Relaxed point defects in Sr2Hf7O16 (R-3)

Each is one defect in a periodic cell, named by the atoms that it adds and removes. Nearby atoms may have rearranged, and its site needn't be the most stable one. Unless it was free, the lattice is the bulk crystal's, which may come from another functional.

O in place of one Sr atom (Hf21O49Sr5, charge -3, atomic moments summing to 0.9 μB), loosely relaxed in r2SCAN:
75
Lattice="-3.1878 -1.8405 -8.8884 9.5634 -5.5215 0 0 -11.0429 0" pbc="T T T"
Sr 0.177 -10.934 -8.885
O 4.035 -14.528 -7.819
O 1.43 -12.865 -7.813
O -2.162 -11.348 -7.818
O -1.846 -7.255 -7.821
O 0.884 -5.826 -7.815
O -2.317 -3.38 -7.823
O 4.112 -11.606 -7.7
O 0.627 -8.785 -7.684
O 4.818 -7.191 -7.69
O 3.178 -9.194 -6.735
O 6.385 -14.727 -6.423
O -0.006 -3.677 -6.372
O 0.049 -11.017 -6.278
O 6.331 -11.014 -6.297
O 3.178 -5.572 -6.297
Hf 4.368 -14.966 -5.875
Hf 0.845 -12.874 -5.86
Hf 7.171 -12.861 -5.876
Hf -1.977 -10.83 -5.868
Hf 4.303 -10.822 -5.872
Hf 1.219 -9.351 -5.858
Hf 4.043 -7.416 -5.866
Hf 1.181 -5.327 -5.874
Hf -2.029 -3.876 -5.87
O 5.521 -8.789 -5.352
O 2.234 -14.414 -5.321
O 5.014 -13.004 -5.286
O 2.386 -11.432 -5.344
O -1 -8.87 -5.277
O 1.638 -7.379 -5.333
O -0.853 -5.777 -5.314
O 5.564 -5.726 -5.28
O -1.389 -1.9 -5.313
O 3.182 -9.192 -4.643
O 7.821 -16.5 -3.705
O 0.84 -12.657 -3.72
O 7.205 -12.628 -3.687
O 4.651 -11.021 -3.688
O 0.898 -9.584 -3.663
O 7.326 -9.564 -3.726
O 3.976 -6.983 -3.696
O 1.371 -5.416 -3.711
O 4.125 -3.988 -3.696
Hf 2.404 -10.98 -3.162
Hf 2.046 -7.593 -3.176
Hf 8.401 -14.527 -3.135
Hf 5.187 -13.105 -3.124
Hf 5.195 -9.034 -3.148
Hf 8.353 -7.517 -3.118
Hf 5.497 -5.56 -3.105
Hf -0.834 -5.537 -3.148
Hf 1.992 -3.448 -3.133
O 3.184 -12.855 -2.69
O 0.027 -7.37 -2.707
O 6.348 -7.382 -2.745
O 6.39 -14.758 -2.649
O -0.041 -3.675 -2.628
O 3.212 -9.168 -2.402
O 5.579 -9.693 -1.306
O 8.77 -6.93 -1.271
O 8.725 -15.005 -1.187
O 5.472 -12.647 -1.174
O 1.796 -11.062 -1.222
O 8.143 -11.119 -1.208
O 2.259 -6.966 -1.235
O 4.801 -5.467 -1.25
O 2.262 -3.918 -1.19
Sr 3.187 -12.866 -0.067
Hf 6.381 -11.084 -0.062
Hf 0.04 -11.023 -0.064
Sr 9.399 -9.119 -0.062
Sr 0.021 -7.362 -0.06
Hf 3.145 -5.492 -0.06
Sr 6.379 -3.853 -0.049

O in place of one Sr atom (Hf21O49Sr5, charge +1, atomic moments summing to 0.9 μB), loosely relaxed in r2SCAN:
75
Lattice="-3.1878 -1.8405 -8.8884 9.5634 -5.5215 0 0 -11.0429 0" pbc="T T T"
Sr -0.011 -14.703 -8.861
Sr 6.336 -14.742 -8.886
Hf 3.182 -12.942 -8.878
Hf -0.302 -7.188 -8.882
Sr 3.238 -5.629 -8.835
O 1.023 -8.782 -7.967
O 1.417 -12.899 -7.754
O -2.209 -11.327 -7.799
O 4.041 -14.518 -7.749
O -1.863 -7.32 -7.736
O 4.78 -7.234 -7.662
O 0.84 -5.907 -7.748
O -2.336 -3.37 -7.744
O 4.066 -11.587 -7.632
O 0.07 -10.978 -6.38
O 6.378 -14.724 -6.305
O 6.356 -11.047 -6.259
O 3.176 -9.22 -6.258
O 0.004 -3.714 -6.285
O 3.162 -5.559 -6.239
Hf -1.947 -10.821 -5.88
Hf 4.343 -14.94 -5.816
Hf 0.833 -12.877 -5.83
Hf 4.348 -10.869 -5.798
Hf 4.041 -7.403 -5.833
Hf 1.168 -5.367 -5.796
Hf -2.029 -3.889 -5.815
Hf 7.155 -12.874 -5.74
Hf 1.233 -9.464 -5.658
O 2.247 -14.383 -5.254
O -0.915 -8.87 -5.29
O 5.587 -5.771 -5.259
O -1.352 -1.883 -5.287
O 4.983 -12.999 -5.188
O 2.34 -11.307 -5.205
O 5.433 -8.873 -5.232
O 1.743 -7.46 -5.224
O -0.86 -5.817 -5.224
O 7.786 -16.482 -3.713
O 0.853 -12.659 -3.667
O 7.337 -9.548 -3.665
O 4.03 -7.058 -3.664
O 1.391 -5.435 -3.654
O 7.193 -12.729 -3.608
O 4.569 -10.998 -3.637
O 0.962 -9.58 -3.641
O 4.132 -4.068 -3.6
Hf 5.603 -5.611 -3.238
Hf 8.378 -14.546 -3.064
Hf 5.25 -9.024 -3.072
Hf 2.018 -7.512 -3.081
Hf 8.39 -7.54 -3.085
Hf -0.839 -5.536 -3.069
Hf 1.976 -3.439 -3.139
Hf 5.18 -13.167 -3.026
Hf 2.407 -11.068 -3.05
O 3.187 -12.913 -2.592
O 3.2 -9.162 -2.613
O 0.017 -7.381 -2.635
O 6.39 -7.365 -2.641
O -0.023 -3.69 -2.575
O 6.344 -14.848 -2.498
O 8.809 -6.916 -1.251
O 8.726 -15.02 -1.153
O 5.519 -9.695 -1.216
O 5.47 -12.655 -1.104
O 8.112 -11.102 -1.15
O 1.842 -11.035 -1.122
O 2.284 -6.952 -1.136
O 2.259 -3.919 -1.146
O 4.905 -5.753 -0.944
Sr 3.298 -9.209 -0.072
Hf 0.037 -11.03 -0.009
Sr 9.297 -9.061 -0.007
O 5.295 -6.794 -0.023

O in place of one Hf atom (Hf20O49Sr6, charge +2, atomic moments summing to 1.7 μB), loosely relaxed in r2SCAN:
75
Lattice="-3.1878 -1.8405 -8.8884 9.5634 -5.5215 0 0 -11.0429 0" pbc="T T T"
Hf 3.23 -12.891 -8.86
Sr 0.011 -11.048 -8.882
Sr 0.044 -3.705 -8.88
Sr 3.137 -5.491 -8.828
Hf -3.089 -1.93 -8.765
Sr -3.073 -9.106 -8.701
O 4.126 -11.366 -7.809
O 0.904 -8.909 -7.831
O 4.637 -7.257 -7.824
O 4.139 -14.413 -7.699
O 1.488 -12.888 -7.734
O -2.318 -11.369 -7.713
O -1.654 -7.326 -7.67
O 0.929 -5.857 -7.739
O -2.298 -3.384 -7.733
O 3.254 -9.188 -6.388
O 0.006 -11.053 -6.274
O 6.398 -11.033 -6.295
O 3.212 -5.465 -6.286
O 0.015 -3.686 -6.315
O 6.487 -14.685 -6.171
Hf 4.374 -10.856 -5.894
Hf 1.257 -9.423 -5.894
Hf 4.066 -7.319 -5.879
Hf 4.429 -14.888 -5.795
Hf 0.865 -12.88 -5.811
Hf 1.212 -5.339 -5.795
Hf -1.989 -3.889 -5.754
Hf 7.263 -12.797 -5.725
Hf -1.969 -10.865 -5.691
O -0.763 -8.807 -5.389
O 4.91 -12.901 -5.256
O 2.384 -11.327 -5.304
O 5.464 -8.844 -5.258
O 1.884 -7.392 -5.29
O 5.528 -5.808 -5.306
O -0.814 -5.774 -5.223
O -1.364 -1.919 -5.205
O 2.215 -14.43 -5.139
O 1.155 -9.428 -3.818
O 4.496 -10.884 -3.711
O 7.317 -9.592 -3.651
O 4.058 -7.201 -3.664
O 7.536 -16.539 -3.599
O 0.818 -12.553 -3.622
O 7.13 -12.45 -3.631
O 3.98 -4.328 -3.612
O 1.293 -5.521 -3.548
O 5.296 -14.736 -3.323
Hf 5.217 -12.66 -3.079
Hf 2.29 -11.049 -3.113
Hf 5.197 -9.022 -3.085
Hf 2.053 -7.598 -3.132
Hf 5.533 -5.773 -3.125
Hf -0.898 -5.518 -3.059
Hf 8.377 -7.451 -3.049
Hf 1.919 -3.451 -3.02
O 3.199 -12.894 -2.654
O -0.058 -3.632 -2.567
O 3.195 -9.21 -2.492
O -0.802 -8.79 -2.477
O 6.389 -7.488 -2.503
O -0.06 -7.578 -2.439
O 8.64 -14.777 -1.234
O 1.7 -11.045 -1.163
O 5.538 -9.643 -1.183
O 2.278 -6.972 -1.194
O 5.022 -5.482 -1.175
O 5.559 -12.603 -1.115
O 8.196 -11.117 -1.114
O 8.694 -6.945 -1.124
O 2.318 -3.967 -1.117
Sr 6.406 -7.358 -0.013
Hf 3.233 -5.513 -0.026
Sr 0.031 -3.696 -0.004

O in place of one Hf atom (Hf20O49Sr6, charge -2), loosely relaxed in r2SCAN:
75
Lattice="-3.1878 -1.8405 -8.8884 9.5634 -5.5215 0 0 -11.0429 0" pbc="T T T"
Hf 3.193 -12.875 -8.863
Sr -0.002 -11.045 -8.861
Sr 6.416 -14.633 -8.754
Hf -3.118 -12.903 -8.846
O 4.114 -11.365 -7.773
O 0.879 -8.915 -7.826
O 4.637 -7.304 -7.809
O 0.898 -5.866 -7.773
O -2.34 -3.371 -7.758
O 4.04 -14.402 -7.725
O 1.438 -12.86 -7.745
O -2.283 -11.383 -7.699
O -1.737 -7.298 -7.731
O 3.176 -5.524 -6.356
O -0.016 -3.714 -6.385
O 0.018 -11.065 -6.268
O 6.381 -11.066 -6.289
O 3.207 -9.21 -6.329
O 6.367 -14.702 -6.241
Hf 4.033 -7.34 -5.855
Hf 4.343 -14.962 -5.779
Hf 0.826 -12.899 -5.798
Hf 4.371 -10.874 -5.825
Hf 1.132 -9.383 -5.844
Hf 1.184 -5.357 -5.831
Hf -2.012 -3.915 -5.795
Hf 7.289 -12.895 -5.728
Hf -1.951 -10.763 -5.701
O -0.861 -8.84 -5.472
O 2.407 -11.427 -5.302
O 5.454 -8.859 -5.27
O 1.808 -7.387 -5.31
O -0.815 -5.774 -5.251
O 5.506 -5.777 -5.295
O -1.338 -1.961 -5.255
O 4.922 -12.988 -5.196
O 2.15 -3.424 -5.238
O 1.304 -9.472 -3.82
O 7.612 -16.602 -3.691
O 7.065 -12.318 -3.678
O 4.503 -10.903 -3.685
O 7.335 -9.522 -3.656
O 4.005 -7.209 -3.702
O 3.956 -4.24 -3.724
O 0.831 -12.593 -3.646
O 1.285 -5.568 -3.58
Hf 5.257 -13.037 -3.062
Hf 2.391 -11.057 -3.124
Hf 5.191 -8.994 -3.073
Hf 2.03 -7.641 -3.12
Hf 8.34 -7.488 -3.1
Hf -0.91 -5.563 -3.069
Hf 5.542 -5.511 -3.105
Hf 2.012 -3.522 -3.081
O 6.115 -14.715 -2.563
O 3.209 -12.935 -2.644
O 6.345 -7.39 -2.559
O -0.023 -3.673 -2.611
O -0.043 -7.55 -2.491
O 3.243 -9.205 -2.399
O -0.822 -8.826 -2.405
O 1.742 -11.084 -1.165
O 2.242 -7.003 -1.171
O 8.683 -6.967 -1.156
O 5.462 -12.483 -1.12
O 8.16 -11.085 -1.118
O 5.578 -9.532 -1.144
O 4.917 -5.596 -1.15
O 2.318 -3.989 -1.141
O 8.754 -14.804 -1.013
Sr 6.359 -14.689 -0.102
Sr 3.202 -12.898 -0.02
Sr 6.378 -7.35 -0.014
Hf 3.188 -5.544 -0.024
Sr 0.007 -3.681 -0.026

O in place of one Hf atom (Hf20O49Sr6, charge -4), loosely relaxed in r2SCAN:
75
Lattice="-3.1878 -1.8405 -8.8884 9.5634 -5.5215 0 0 -11.0429 0" pbc="T T T"
Hf 3.168 -12.845 -8.886
Sr -0.03 -11.029 -8.878
O 1.405 -12.829 -7.768
O 4.083 -11.343 -7.765
O 0.896 -8.881 -7.833
O 0.925 -5.84 -7.808
O -2.316 -3.416 -7.76
O 4.026 -14.344 -7.744
O 4.63 -7.441 -7.723
O -1.709 -7.263 -7.745
O -2.186 -11.472 -7.647
O 3.202 -5.509 -6.395
O 0.017 -3.703 -6.403
O 6.371 -14.682 -6.321
O 6.375 -11.051 -6.298
O 0.046 -11.033 -6.254
O 3.17 -9.219 -6.277
Hf 1.224 -5.305 -5.856
Hf 4.359 -14.939 -5.82
Hf 0.832 -12.875 -5.805
Hf 4.369 -10.857 -5.815
Hf -1.96 -10.766 -5.759
Hf 1.104 -9.339 -5.832
Hf 4.012 -7.343 -5.828
Hf -1.994 -3.89 -5.82
Hf 7.274 -12.878 -5.749
O -0.881 -8.811 -5.498
O 2.21 -14.398 -5.3
O 2.421 -11.45 -5.276
O 5.433 -8.85 -5.267
O 1.79 -7.364 -5.34
O -0.796 -5.747 -5.271
O 5.501 -5.738 -5.315
O -1.298 -1.978 -5.28
O 4.947 -12.962 -5.23
O 7.602 -16.673 -3.763
O 1.231 -9.463 -3.816
O 7.037 -12.268 -3.723
O 4.497 -10.874 -3.684
O 7.313 -9.442 -3.659
O 4.013 -7.169 -3.696
O 1.489 -5.453 -3.738
O 4.018 -4.142 -3.746
O 0.823 -12.608 -3.643
Hf 5.248 -13.021 -3.088
Hf 2.364 -11.02 -3.118
Hf 5.164 -8.943 -3.082
Hf 1.929 -7.571 -3.111
Hf 8.331 -7.552 -3.088
Hf -0.879 -5.612 -3.091
Hf 5.591 -5.47 -3.134
Hf 2.035 -3.493 -3.124
O 6.193 -14.66 -2.665
O 3.213 -12.89 -2.651
O 0.017 -3.742 -2.69
O 0.055 -7.255 -2.554
O 6.332 -7.355 -2.529
O 3.198 -9.178 -2.431
O 8.294 -15.835 -1.452
O 1.728 -11.086 -1.172
O 2.312 -6.989 -1.154
O 4.937 -5.523 -1.178
O 2.328 -3.97 -1.174
O 5.46 -12.48 -1.137
O 8.094 -11.005 -1.136
O 5.525 -9.494 -1.142
O 8.702 -7.24 -1.114
O 8.794 -14.733 -0.603
Sr 6.409 -14.698 -0.159
Sr 3.188 -12.873 -0.034
Sr 6.396 -7.329 -0.02
Sr 0.037 -7.168 -0.007
Hf 3.219 -5.507 -0.043
Hf 9.545 -5.541 -0.007
Sr 0.012 -3.688 -0.029

O in place of one Hf atom (Hf20O49Sr6, charge -6), loosely relaxed in r2SCAN:
75
Lattice="-3.1878 -1.8405 -8.8884 9.5634 -5.5215 0 0 -11.0429 0" pbc="T T T"
Sr 6.343 -11.056 -8.871
Hf 3.163 -12.909 -8.833
Sr -0.033 -11.092 -8.803
Sr 3.194 -9.246 -8.791
Hf 6.354 -7.332 -8.828
Hf 0.001 -7.366 -8.727
O 1.022 -5.632 -7.958
O 0.949 -9.081 -7.9
O -1.976 -7.355 -7.885
O 4.006 -14.421 -7.701
O 1.404 -12.87 -7.716
O 4.084 -11.396 -7.72
O 4.6 -7.493 -7.651
O -2.341 -3.463 -7.682
O -2.205 -11.482 -7.577
O 0.013 -7.283 -6.491
O 0.002 -3.721 -6.351
O 3.162 -5.559 -6.318
O 6.361 -14.688 -6.226
O 6.364 -11.124 -6.198
O 0.074 -11.016 -6.156
O 3.125 -9.3 -6.177
Hf 1.109 -5.473 -5.917
Hf 0.923 -9.082 -5.838
Hf -2.012 -7.361 -5.826
Hf 4.326 -14.965 -5.747
Hf 0.852 -12.891 -5.74
Hf 4.326 -10.969 -5.745
Hf 4.022 -7.393 -5.734
Hf -2.044 -3.902 -5.738
Hf -1.975 -10.82 -5.618
O 2.193 -14.429 -5.217
O 2.476 -11.65 -5.176
O -1.036 -9.03 -5.169
O 5.444 -8.859 -5.187
O 5.494 -5.794 -5.23
O -1.338 -1.976 -5.202
O 4.764 -13.027 -5.135
O 1.994 -7.388 -5.127
O -0.886 -5.567 -5.094
O 1.285 -9.501 -3.839
O 7.052 -12.361 -3.716
O 1.404 -5.472 -3.666
O 4.005 -4.213 -3.66
O 7.571 -16.708 -3.597
O 0.788 -12.648 -3.568
O 4.5 -10.901 -3.618
O 4.06 -7.198 -3.554
O 7.273 -9.452 -3.532
Hf 5.263 -13.087 -3.085
Hf 2.351 -11.066 -3.106
Hf 2.007 -3.551 -3.065
Hf 5.166 -8.987 -2.991
Hf 1.962 -7.609 -3
Hf 8.3 -7.567 -3.018
Hf -0.876 -5.636 -3.006
Hf 5.533 -5.537 -3.003
O 3.211 -12.942 -2.593
O 6.174 -14.731 -2.538
O 0.052 -7.317 -2.529
O -0.02 -3.738 -2.535
O 6.319 -7.403 -2.395
O 3.19 -9.23 -2.346
O 5.466 -12.488 -1.125
O 1.699 -11.119 -1.142
O 8.081 -11.079 -1.066
O 5.515 -9.553 -1.064
O 8.661 -7.062 -1.081
O 2.318 -7.013 -1.057
O 4.916 -5.574 -1.052
O 2.318 -4.029 -1.099
O 8.702 -15.027 -0.743
Sr 6.441 -14.71 -0.101
Sr 3.162 -12.868 -0.016
Sr 9.52 -12.93 -0.001

O in place of one Hf atom (Hf20O49Sr6, charge +1, atomic moments summing to 0.9 μB), loosely relaxed in r2SCAN:
75
Lattice="-3.1878 -1.8405 -8.8884 9.5634 -5.5215 0 0 -11.0429 0" pbc="T T T"
Sr 0.052 -14.735 -8.883
Hf 3.224 -12.898 -8.867
Sr 0.02 -11.047 -8.868
Sr 3.216 -9.202 -8.885
Sr -3.165 -5.54 -8.877
Sr 3.132 -5.492 -8.842
Hf -3.075 -1.914 -8.755
Sr -3.092 -9.101 -8.72
O 4.123 -11.371 -7.809
O 0.908 -8.896 -7.844
O 4.639 -7.255 -7.823
O 4.104 -14.428 -7.717
O 1.488 -12.894 -7.73
O -2.307 -11.333 -7.722
O -1.678 -7.295 -7.738
O 0.928 -5.856 -7.74
O -2.3 -3.384 -7.732
O 3.228 -9.186 -6.355
O 0.015 -11.072 -6.285
O 6.4 -11.059 -6.263
O 3.204 -5.481 -6.292
O 0.006 -3.691 -6.32
O 6.399 -14.663 -6.218
Hf 4.364 -10.87 -5.89
Hf 1.152 -9.385 -5.857
Hf 4.063 -7.332 -5.874
Hf 4.397 -14.886 -5.801
Hf 0.858 -12.881 -5.796
Hf 7.376 -12.885 -5.753
Hf 1.213 -5.333 -5.785
Hf -1.944 -10.756 -5.691
Hf -2 -3.908 -5.749
O -0.829 -8.856 -5.464
O 2.379 -11.354 -5.285
O 5.475 -8.835 -5.259
O 1.858 -7.377 -5.267
O 5.531 -5.786 -5.302
O 4.808 -12.914 -5.227
O -0.789 -5.785 -5.221
O -1.348 -1.919 -5.187
O 2.196 -3.408 -5.129
O 1.232 -9.442 -3.782
O 4.5 -10.872 -3.708
O 7.321 -9.603 -3.651
O 4.065 -7.209 -3.672
O 7.541 -16.526 -3.598
O 0.828 -12.555 -3.606
O 7.134 -12.453 -3.645
O 3.988 -4.318 -3.605
O 1.288 -5.515 -3.532
O 5.302 -14.739 -3.313
Hf 5.223 -12.661 -3.109
Hf 2.323 -11.029 -3.107
Hf 5.211 -9.02 -3.077
Hf 2.07 -7.618 -3.123
Hf 8.387 -7.44 -3.053
Hf 5.544 -5.774 -3.141
Hf -0.898 -5.53 -3.064
Hf 1.915 -3.441 -3.011
O 3.208 -12.899 -2.64
O -0.064 -3.628 -2.556
O -0.758 -8.823 -2.51
O -0.05 -7.596 -2.464
O 6.4 -7.483 -2.502
O 3.245 -9.196 -2.441
O 8.64 -14.782 -1.272
O 1.709 -11.038 -1.154
O 5.565 -9.629 -1.172
O 2.27 -6.977 -1.188
O 5.028 -5.48 -1.184
O 5.558 -12.601 -1.13
O 8.197 -11.129 -1.118
O 8.702 -6.92 -1.122
O 2.324 -3.948 -1.115
Hf 3.225 -5.514 -0.031

O in place of one Hf atom (Hf20O49Sr6, charge -1, atomic moments summing to 0.9 μB), loosely relaxed in r2SCAN:
75
Lattice="-3.1878 -1.8405 -8.8884 9.5634 -5.5215 0 0 -11.0429 0" pbc="T T T"
Hf 3.192 -12.886 -8.865
Sr -0.004 -11.052 -8.864
Hf -3.109 -1.893 -8.822
Sr 6.423 -14.636 -8.739
O 4.114 -11.377 -7.775
O 0.881 -8.914 -7.837
O 4.638 -7.294 -7.81
O 0.902 -5.867 -7.768
O -2.333 -3.374 -7.751
O 4.049 -14.415 -7.73
O 1.447 -12.872 -7.743
O -2.301 -11.373 -7.714
O -1.732 -7.303 -7.736
O -0.013 -3.708 -6.364
O 0.017 -11.07 -6.281
O 6.382 -11.061 -6.289
O 3.208 -9.208 -6.336
O 3.18 -5.523 -6.338
O 6.368 -14.699 -6.24
Hf 4.033 -7.345 -5.859
Hf 4.344 -14.952 -5.787
Hf 0.832 -12.897 -5.797
Hf 4.368 -10.874 -5.833
Hf 1.133 -9.386 -5.848
Hf 1.184 -5.358 -5.823
Hf -2.01 -3.919 -5.783
Hf 7.296 -12.89 -5.739
Hf -1.947 -10.761 -5.716
O -0.864 -8.847 -5.473
O 2.398 -11.41 -5.295
O 5.452 -8.861 -5.262
O 1.811 -7.389 -5.307
O 5.508 -5.772 -5.284
O 4.913 -12.981 -5.209
O -0.815 -5.779 -5.247
O 2.166 -3.432 -5.216
O -1.349 -1.949 -5.244
O 1.277 -9.465 -3.81
O 7.62 -16.592 -3.683
O 7.055 -12.308 -3.679
O 4.511 -10.918 -3.679
O 7.343 -9.523 -3.653
O 4.003 -7.191 -3.695
O 4.019 -4.174 -3.67
O 0.83 -12.593 -3.643
O 1.275 -5.576 -3.566
Hf 5.232 -12.989 -3.085
Hf 2.378 -11.049 -3.122
Hf 5.192 -9.005 -3.073
Hf 2.039 -7.633 -3.127
Hf 8.356 -7.499 -3.092
Hf 5.559 -5.55 -3.122
Hf -0.921 -5.544 -3.069
Hf 2.009 -3.508 -3.067
O 6.193 -14.706 -2.64
O 3.198 -12.918 -2.631
O 6.349 -7.399 -2.561
O -0.022 -3.669 -2.597
O -0.107 -7.603 -2.502
O 8.691 -14.372 -2.423
O 3.245 -9.202 -2.413
O 1.727 -11.072 -1.165
O 5.581 -9.549 -1.152
O 2.223 -6.998 -1.184
O 8.681 -6.964 -1.15
O 4.934 -5.552 -1.164
O 8.726 -14.807 -1.075
O 5.468 -12.517 -1.125
O 8.17 -11.102 -1.119
O 2.322 -3.985 -1.137
Sr 6.342 -14.698 -0.068
Sr 6.38 -7.358 -0.012
Hf 3.188 -5.54 -0.025
Sr 0.012 -3.689 -0.019
Sr 3.201 -1.855 -0.009

O in place of one Hf atom (Hf20O49Sr6, charge -3, atomic moments summing to 0.9 μB), loosely relaxed in r2SCAN:
75
Lattice="-3.1878 -1.8405 -8.8884 9.5634 -5.5215 0 0 -11.0429 0" pbc="T T T"
Hf 3.175 -12.849 -8.887
Sr -0.015 -11.02 -8.884
Sr -3.137 -9.046 -8.864
Hf -3.117 -1.921 -8.83
O 4.039 -14.374 -7.76
O 1.413 -12.84 -7.766
O 4.087 -11.355 -7.764
O 0.897 -8.886 -7.83
O 4.651 -7.35 -7.776
O 0.915 -5.834 -7.795
O -2.306 -3.4 -7.755
O -2.27 -11.428 -7.699
O -1.72 -7.281 -7.747
O 3.199 -5.505 -6.373
O 0.003 -3.698 -6.374
O 6.372 -14.681 -6.302
O 0.019 -11.044 -6.29
O 6.384 -11.048 -6.299
O 3.197 -9.198 -6.308
Hf 4.356 -14.927 -5.817
Hf 0.823 -12.872 -5.811
Hf 4.379 -10.848 -5.826
Hf 1.126 -9.366 -5.837
Hf 4.021 -7.33 -5.835
Hf 1.219 -5.313 -5.838
Hf -1.998 -3.91 -5.778
Hf 7.288 -12.881 -5.743
Hf -1.952 -10.751 -5.739
O -0.88 -8.835 -5.491
O 2.205 -14.394 -5.293
O 2.39 -11.388 -5.291
O 5.447 -8.845 -5.281
O 1.796 -7.379 -5.334
O -0.796 -5.757 -5.254
O 5.519 -5.739 -5.295
O -1.329 -1.957 -5.272
O 4.932 -12.956 -5.229
O 1.22 -9.458 -3.808
O 7.634 -16.626 -3.728
O 0.818 -12.604 -3.652
O 7.048 -12.287 -3.716
O 4.493 -10.868 -3.698
O 7.321 -9.454 -3.658
O 4.017 -7.176 -3.707
O 1.479 -5.458 -3.723
O 4.028 -4.136 -3.74
Hf 5.246 -13.024 -3.093
Hf 2.375 -11.015 -3.129
Hf 5.168 -8.94 -3.081
Hf 1.932 -7.571 -3.11
Hf 8.34 -7.563 -3.085
Hf -0.871 -5.632 -3.073
Hf 5.578 -5.47 -3.113
Hf 2.037 -3.497 -3.116
O 3.209 -12.886 -2.653
O 0.016 -3.733 -2.672
O 6.189 -14.662 -2.623
O 6.345 -7.352 -2.549
O 0.055 -7.279 -2.534
O 3.2 -9.181 -2.438
O 8.28 -15.859 -1.514
O 1.715 -11.078 -1.17
O 4.943 -5.532 -1.16
O 2.333 -3.97 -1.166
O 5.454 -12.477 -1.138
O 8.108 -11.022 -1.123
O 5.53 -9.495 -1.144
O 8.7 -7.202 -1.098
O 2.31 -6.994 -1.147
O 8.737 -14.737 -0.888
Sr 6.34 -14.673 -0.113
Sr 3.201 -12.882 -0.031
Sr 6.393 -7.341 -0.011
Hf 3.212 -5.519 -0.034
Sr 0.011 -3.705 -0.029

O in place of one Hf atom (Hf20O49Sr6, charge -5, atomic moments summing to 0.8 μB), loosely relaxed in r2SCAN:
75
Lattice="-3.1878 -1.8405 -8.8884 9.5634 -5.5215 0 0 -11.0429 0" pbc="T T T"
Sr 6.345 -14.712 -8.858
Sr 6.35 -11.076 -8.879
Hf 3.16 -12.903 -8.835
Sr -0.027 -11.09 -8.818
Sr 3.188 -9.243 -8.795
Hf -3.153 -1.937 -8.792
Hf 0.002 -7.38 -8.707
O 0.954 -9.094 -7.907
O -1.977 -7.356 -7.88
O 1.017 -5.635 -7.944
O 4.01 -14.429 -7.704
O 1.404 -12.868 -7.716
O 4.091 -11.393 -7.728
O 4.619 -7.423 -7.685
O -2.337 -3.455 -7.699
O -2.293 -11.45 -7.646
O 0.018 -7.289 -6.467
O -0.012 -3.719 -6.35
O 3.159 -5.555 -6.311
O 6.36 -14.693 -6.227
O 6.378 -11.118 -6.211
O 0.028 -11.022 -6.188
O 3.145 -9.278 -6.202
Hf 0.924 -9.087 -5.851
Hf 1.113 -5.465 -5.913
Hf 4.337 -10.953 -5.764
Hf -2.005 -7.372 -5.818
Hf 4.326 -14.958 -5.743
Hf 0.848 -12.888 -5.748
Hf 4.027 -7.38 -5.729
Hf -2.044 -3.913 -5.71
Hf -1.995 -10.816 -5.613
O 2.183 -14.432 -5.202
O 2.458 -11.61 -5.196
O -1.04 -9.051 -5.155
O 5.449 -8.855 -5.194
O 5.492 -5.781 -5.21
O -1.356 -1.97 -5.2
O 4.765 -13.02 -5.139
O 2.009 -7.396 -5.117
O -0.883 -5.562 -5.088
O 1.268 -9.504 -3.84
O 7.06 -12.357 -3.709
O 1.384 -5.487 -3.651
O 7.569 -16.696 -3.593
O 0.777 -12.625 -3.58
O 4.509 -10.913 -3.629
O 4.073 -7.199 -3.554
O 4.018 -4.204 -3.642
O 7.283 -9.455 -3.547
Hf 5.27 -13.075 -3.091
Hf 2.352 -11.077 -3.118
Hf 2.014 -3.56 -3.052
Hf 5.169 -8.988 -2.995
Hf 1.961 -7.611 -2.992
Hf 8.302 -7.575 -3.029
Hf -0.866 -5.653 -3
Hf 5.533 -5.544 -2.984
O 3.205 -12.941 -2.593
O 6.197 -14.726 -2.524
O 0.046 -7.351 -2.505
O -0.018 -3.732 -2.538
O 3.184 -9.24 -2.365
O 6.33 -7.407 -2.403
O 5.464 -12.484 -1.119
O 1.688 -11.127 -1.132
O 8.093 -11.076 -1.058
O 5.515 -9.547 -1.068
O 8.667 -7.055 -1.072
O 2.321 -4.042 -1.09
O 2.312 -7.022 -1.044
O 4.918 -5.579 -1.031
O 8.707 -15.021 -0.79
Sr 6.379 -14.693 -0.085
Sr 3.192 -12.885 -0.026
